Relaxed crystal structures

LiNb2O4 (Pnnm), relaxed in r2SCAN:
{"group": "Pnnm", "cell": {"a": 5.102, "b": 10.462, "c": 2.935}, "sites": [["Li", "2a", 0, 0, 0], ["Nb", "4g", 0.3536, 0.2435, 0], ["O", "4g", 0.698, 0.1373, 0], ["O", "4g", 0.6708, 0.3713, 0]]}

Ru2NbO6 (P42/mnm), relaxed in r2SCAN:
{"group": "P4_2/mnm", "cell": {"a": 4.697, "c": 8.94}, "sites": [["Nb", "2a", 0, 0, 0], ["Ru", "4e", 0, 0, 0.3283], ["O", "4f", 0.3025, 0.3025, 0], ["O", "8j", 0.2936, 0.2936, 0.3373]]}

NbP2O7 (P-1), relaxed in r2SCAN:
{"group": "P-1", "cell": {"a": 5.162, "b": 5.181, "c": 6.97, "alpha": 90.13, "beta": 111.14, "gamma": 118.9}, "sites": [["Nb", "1a", 0, 0, 0], ["P", "2i", 0.18, 0.5895, 0.7464], ["O", "1g", 0, 0.5, 0.5], ["O", "2i", 0.0026, 0.3017, 0.1792], ["O", "2i", 0.1599, 0.3111, 0.8223], ["O", "2i", 0.4761, 0.156, 0.2017]]}

NbV2O7 (R-3m), relaxed in r2SCAN:
{"group": "R-3m", "cell": {"a": 5.592, "c": 20.906}, "sites": [["Nb", "3a", 0, 0, 0], ["V", "6c", 0, 0, 0.4158], ["O", "3b", 0, 0, 0.5], ["O", "18h", 0.166, 0.834, 0.6121]]}

Co2NbO6 (P42/mnm), relaxed in r2SCAN:
{"group": "P4_2/mnm", "cell": {"a": 4.482, "c": 8.645}, "sites": [["Nb", "2a", 0, 0, 0], ["Co", "4e", 0, 0, 0.3326], ["O", "4f", 0.3155, 0.3155, 0], ["O", "8j", 0.2956, 0.2956, 0.3311]]}

Co2NbO6 (P-31m), relaxed in r2SCAN:
{"group": "P-31m", "cell": {"a": 4.746, "c": 4.359}, "sites": [["Nb", "1a", 0, 0, 0], ["Co", "2d", "1/3", "2/3", 0.5], ["O", "6k", 0.3431, 0, 0.265]]}

NbMoO4 (I41md), relaxed in r2SCAN:
{"group": "I4_1md", "cell": {"a": 6.894, "c": 5.765}, "sites": [["Mo", "4a", 0, 0, 0], ["Nb", "4a", 0, 0, 0.5383], ["O", "8b", 0, 0.2797, 0.0276], ["O", "8b", 0, 0.2952, 0.5268]]}

NiNbO4 (I41md), relaxed in r2SCAN:
{"group": "I4_1md", "cell": {"a": 6.595, "c": 5.848}, "sites": [["Ni", "4a", 0, 0, 0], ["Nb", "4a", 0, 0, 0.5064], ["O", "8b", 0, 0.3082, 0.0049], ["O", "8b", 0, 0.3038, 0.491]]}

RuNbO4 (Cmmm), relaxed in r2SCAN:
{"group": "Cmmm", "cell": {"a": 6.613, "b": 6.516, "c": 3.129}, "sites": [["Ru", "2a", 0, 0, 0], ["Nb", "2c", 0.5, 0, 0.5], ["O", "4g", 0.3071, 0, 0], ["O", "4j", 0, 0.1968, 0.5]]}

NbV2O6 (P-31m), relaxed in r2SCAN:
{"group": "P-31m", "cell": {"a": 4.862, "c": 4.517}, "sites": [["Nb", "1a", 0, 0, 0], ["V", "2d", "1/3", "2/3", 0.5], ["O", "6k", 0.3318, 0, 0.2596]]}
